Relaxed structures: P-31m BaSb2O6(11-20) on F-43m CdS(100)

2 cells of BaSb2O6(11-20) on 6 of CdS(100), with [0001] along [001]; the film is strained by +1.8% and −4.5% in the plane and +1.7% along its normal. The learned potential PET-MAD placed the film on the substrate, for up to three pairs of terminations. DFT then relaxed up to 6 Å on each side of the interface, with the rest of the substrate held and the rest of the film rigid, and the same atoms of each slab alone.

The strained slab of P-31m BaSb2O6(11-20) alone (14 Ba, 84 O and 28 Sb atoms), relaxed in r2SCAN+rVV10:
126
Lattice="4.1451 4.1451 0 -12.4352 12.4352 0 0 0 32" pbc="T T F"
O 0.658 5.042 6.826
O -1.569 7.266 6.832
O -5.563 11.263 6.826
O -7.792 13.486 6.831
O 2.234 2.63 7.589
O -3.977 8.854 7.593
O -0.102 0.294 7.843
O -6.326 6.506 7.844
Sb 2.06 4.578 7.91
Ba -1.712 4.896 7.917
Sb -2.031 8.67 7.915
Sb -4.162 10.8 7.912
Ba -7.933 11.115 7.917
Sb -8.253 14.891 7.913
O -1.754 2.177 8.911
O -4.43 4.858 8.912
O -7.973 8.4 8.911
O -10.652 11.076 8.911
O 1.349 4.106 9.689
O -2.509 7.968 9.695
O -4.871 10.323 9.69
O -8.726 14.188 9.694
O -0.45 6.164 9.889
O -6.67 12.383 9.889
Ba 1.143 1.541 10.242
Ba -5.074 7.758 10.245
Sb 1.379 5.868 10.593
Sb -0.744 7.994 10.594
Sb -4.84 12.086 10.592
Sb -6.962 14.213 10.595
O -2.976 3.637 11.075
O -9.194 9.855 11.075
O -1.119 1.599 11.656
O -5.014 5.496 11.658
O -7.339 7.816 11.656
O -11.232 11.715 11.658
O 0.638 5.032 12.247
O -1.576 7.254 12.25
O -5.579 11.251 12.247
O -7.795 13.471 12.25
O 2.559 2.953 12.649
O -3.659 9.171 12.649
Ba -1.824 4.787 13.292
Sb 2.298 4.811 13.294
Sb -1.805 8.914 13.294
Ba -8.042 11.004 13.292
Sb -3.92 11.029 13.294
Sb -8.022 15.131 13.294
O 0.006 0.409 13.937
O -6.211 6.627 13.937
O -1.939 2.345 14.346
O -8.157 8.562 14.346
O -4.276 4.694 14.351
O -10.493 10.911 14.351
O 1.397 4.124 14.944
O -2.486 8 14.941
O -4.821 10.342 14.944
O -8.703 14.218 14.941
O -0.55 6.062 15.352
O -6.768 12.28 15.352
Ba 1.284 1.678 15.995
Sb 1.304 5.805 15.997
Ba -4.933 7.896 15.995
Sb -0.811 7.92 15.996
Sb -4.913 12.022 15.997
Sb -7.028 14.137 15.996
O -3.103 3.518 16.64
O -9.32 9.735 16.64
O -5.048 5.454 17.049
O -11.266 11.671 17.049
O -1.167 1.585 17.054
O -7.385 7.803 17.054
O 0.623 4.892 17.644
O -1.712 7.233 17.648
O -5.595 11.109 17.644
O -7.929 13.451 17.648
O 2.559 2.953 18.055
O -3.659 9.171 18.055
Ba -1.824 4.787 18.698
Sb 2.298 4.811 18.7
Sb -1.805 8.914 18.7
Ba -8.042 11.004 18.698
Sb -3.92 11.029 18.7
Sb -8.022 15.131 18.7
O 0.006 0.409 19.343
O -6.211 6.627 19.343
O -1.939 2.345 19.752
O -4.276 4.694 19.757
O -8.157 8.562 19.752
O -10.493 10.911 19.757
O 1.37 4.119 20.343
O -2.499 7.99 20.344
O -4.847 10.336 20.343
O -8.716 14.208 20.344
O -0.599 6.024 20.858
O -6.817 12.241 20.858
Sb 1.297 5.786 21.402
Sb -0.833 7.919 21.404
Sb -4.921 12.004 21.402
Sb -7.05 14.137 21.404
Ba 1.436 1.837 21.716
Ba -4.782 8.054 21.716
O -3.129 3.491 22.079
O -9.347 9.708 22.079
O -1.098 1.658 22.334
O -4.964 5.524 22.337
O -7.315 7.875 22.334
O -11.182 11.741 22.337
O 0.806 4.79 23.086
O -1.83 7.428 23.087
O -5.412 11.008 23.086
O -8.048 13.645 23.087
O 2.697 3.099 24.136
Ba -1.91 4.711 24.104
Sb 2.552 5.088 24.104
Sb -1.533 9.172 24.107
O -3.521 9.317 24.136
Ba -8.127 10.928 24.104
Sb -3.666 11.306 24.104
Sb -7.75 15.39 24.107
O 0.348 0.752 24.468
O -5.87 6.969 24.468
O -2.059 2.347 25.199
O -4.272 4.561 25.199
O -8.277 8.565 25.199
O -10.49 10.778 25.199

The interface (14 Ba, 48 Cd, 84 O, 48 S and 28 Sb atoms), relaxed in r2SCAN+rVV10:
222
Lattice="4.1451 4.1451 0 -12.4352 12.4352 0 0 0 56" pbc="T T F"
Cd 0.002 8.282 7.383
Cd -4.143 12.427 7.383
Cd -8.288 16.572 7.383
S -1.817 4.143 7.584
S 1.823 4.144 7.587
S -5.962 8.288 7.584
S -2.323 8.289 7.587
S -10.107 12.433 7.584
S -6.468 12.434 7.587
Cd -2.072 2.071 9.077
Cd -6.217 6.216 9.077
Cd -2.072 6.214 9.074
Cd -10.362 10.361 9.077
Cd -6.217 10.359 9.074
Cd -10.362 14.504 9.074
S 0.001 2.061 10.559
S -4.144 6.206 10.559
S 0 6.23 10.559
S -8.289 10.351 10.559
S -4.145 10.375 10.559
S -8.29 14.52 10.559
Cd 0 0 12.009
Cd -4.145 4.145 12.009
Cd 0 4.145 12.009
Cd -8.29 8.29 12.009
Cd -4.145 8.29 12.009
Cd -8.29 12.435 12.009
S -2.072 4.145 13.475
S 2.072 4.145 13.475
S -6.218 8.29 13.475
S -2.073 8.29 13.475
S -10.363 12.435 13.475
S -6.218 12.435 13.475
Cd -2.072 2.072 14.94
Cd 2.073 2.073 14.94
Cd -6.218 6.218 14.94
Cd -2.072 6.218 14.94
Cd -10.363 10.363 14.94
Cd -6.218 10.363 14.94
S 0 2.072 16.405
S -4.145 6.218 16.405
S 0 6.218 16.405
S -8.29 10.363 16.405
S -4.145 10.363 16.405
S -8.29 14.508 16.405
Cd 0 0 17.871
Cd -4.145 4.145 17.871
Cd 0 4.145 17.871
Cd -8.29 8.29 17.871
Cd -4.145 8.29 17.871
Cd -8.29 12.435 17.871
S -2.072 4.145 19.337
S 2.072 4.145 19.337
S -6.218 8.29 19.337
S -2.073 8.29 19.337
S -10.363 12.435 19.337
S -6.218 12.435 19.337
Cd -2.072 2.072 20.802
Cd 2.072 2.072 20.802
Cd -6.218 6.218 20.802
Cd -2.072 6.218 20.802
Cd -10.363 10.363 20.802
Cd -6.218 10.363 20.802
S 0 2.072 22.267
S -4.145 6.218 22.267
S 0 6.218 22.267
S -8.29 10.363 22.267
S -4.145 10.363 22.267
S -8.29 14.508 22.267
Cd 0 0 23.733
Cd -4.145 4.145 23.733
Cd 0 4.145 23.733
Cd -8.29 8.29 23.733
Cd -4.145 8.29 23.733
Cd -8.29 12.435 23.733
S -10.347 12.5 25.122
S -2.067 4.156 25.212
S 2.032 4.153 25.163
S -6.193 8.343 25.233
S -2.099 8.315 25.249
S -6.207 12.269 25.169
Cd -10.3 10.319 26.406
Cd 2.029 6.202 26.64
Cd 2.05 2.102 26.667
Cd -2.086 6.211 26.714
Cd -6.127 6.302 26.673
Cd -6.148 10.324 26.887
S -8.181 14.836 27.878
S -8.38 10.115 28.029
S -0.065 1.629 28.065
S -4.164 5.974 28.171
S -0.001 6.373 28.22
Cd -8.325 12.478 28.231
S -4.055 10.747 28.451
Cd -0.01 3.964 28.57
Cd -3.699 8.309 28.762
O 1.737 3.238 30.072
O -2.307 7.339 30.339
O -8.629 12.977 30.427
O -4.941 8.693 30.551
O -6.869 10.789 30.742
O -0.633 4.622 30.824
Sb -4.949 10.485 31.113
Ba -11.095 12.982 31.096
Sb -0.839 6.579 31.175
Sb 1.307 4.462 31.384
O -5.104 12.497 31.431
Sb -7.066 12.622 31.388
Ba -4.76 6.428 31.505
O 1.147 6.396 31.453
O -3.226 10.628 32.176
O -6.896 14.404 32.315
O 3.016 4.609 32.394
O -0.525 8.141 32.416
O -1.689 5.946 32.881
O 0.712 3.593 33.024
O -5.536 9.953 32.984
O -7.794 12.099 33.118
O -3.546 7.905 33.323
O -9.706 14.166 33.25
Ba -8.024 9.552 33.71
Ba -1.847 3.471 33.838
Sb -3.834 9.772 33.921
Sb 2.447 3.537 34.008
Sb -1.696 7.618 33.958
Sb -7.878 13.865 33.992
O -1.915 9.528 34.453
O -8.115 15.747 34.556
O -3.889 11.4 35.038
O 2.291 5.193 35.054
O -0.052 7.509 35.057
O -6.234 13.747 35.059
O 1.545 2.798 35.617
O -2.41 6.702 35.589
O -4.675 9.03 35.596
O -8.636 13.014 35.63
O -0.495 4.715 36.028
O -6.713 10.932 36.028
Sb 1.359 4.457 36.672
Ba -4.878 6.548 36.67
Sb -0.756 6.572 36.672
Sb -4.858 10.675 36.672
Ba -11.096 12.766 36.67
Sb -6.973 12.79 36.672
O 1.097 6.315 37.316
O -5.12 12.533 37.316
O 3.033 4.383 37.729
O -0.848 8.251 37.724
O -3.184 10.6 37.729
O -7.066 14.469 37.724
O 0.678 3.544 38.319
O -1.657 5.886 38.323
O -5.54 9.762 38.319
O -7.875 12.103 38.323
O -3.604 7.824 38.73
O -9.822 14.041 38.73
Ba -1.77 3.439 39.373
Sb 2.353 3.464 39.375
Sb -1.75 7.566 39.375
Ba -7.987 9.657 39.373
Sb -3.865 9.681 39.375
Sb -7.967 13.784 39.375
O -2.011 9.424 40.019
O -8.229 15.642 40.019
O 2.261 5.143 40.427
O -0.076 7.491 40.432
O -3.957 11.36 40.427
O -6.293 13.709 40.432
O 1.452 2.777 41.026
O -2.431 6.653 41.022
O -4.766 8.995 41.026
O -8.648 12.871 41.022
O -0.495 4.715 41.433
O -6.713 10.932 41.433
Sb 1.359 4.457 42.078
Ba -4.878 6.548 42.076
Sb -0.756 6.572 42.078
Sb -4.858 10.675 42.078
Ba -11.096 12.766 42.076
Sb -6.973 12.79 42.078
O 1.097 6.315 42.722
O -5.12 12.533 42.722
O 3.033 4.383 43.135
O -0.848 8.251 43.13
O -3.184 10.6 43.135
O -7.066 14.469 43.13
O 0.665 3.534 43.722
O -1.684 5.88 43.721
O -5.552 9.752 43.722
O -7.901 12.098 43.721
O -3.653 7.785 44.236
O -9.87 14.003 44.236
Sb 2.331 3.463 44.782
Sb -1.757 7.548 44.781
Sb -3.887 9.681 44.782
Sb -7.975 13.765 44.781
Ba -1.618 3.598 45.094
Ba -7.836 9.816 45.094
O -2.038 9.397 45.458
O -8.255 15.615 45.458
O 2.345 5.213 45.715
O -0.007 7.564 45.713
O -3.873 11.43 45.715
O -6.224 13.782 45.713
O 1.334 2.971 46.465
O -2.248 6.551 46.465
O -4.884 9.189 46.465
O -8.466 12.769 46.465
Sb 1.631 4.716 47.485
O -0.357 4.861 47.514
Ba -4.964 6.472 47.483
Sb -0.502 6.849 47.483
Sb -4.587 10.933 47.485
O -6.575 11.078 47.514
Ba -11.181 12.69 47.483
Sb -6.72 13.067 47.483
O 1.439 6.658 47.847
O -4.778 12.876 47.847
O 3.036 4.25 48.578
O -0.968 8.254 48.577
O -3.181 10.467 48.578
O -7.186 14.471 48.577
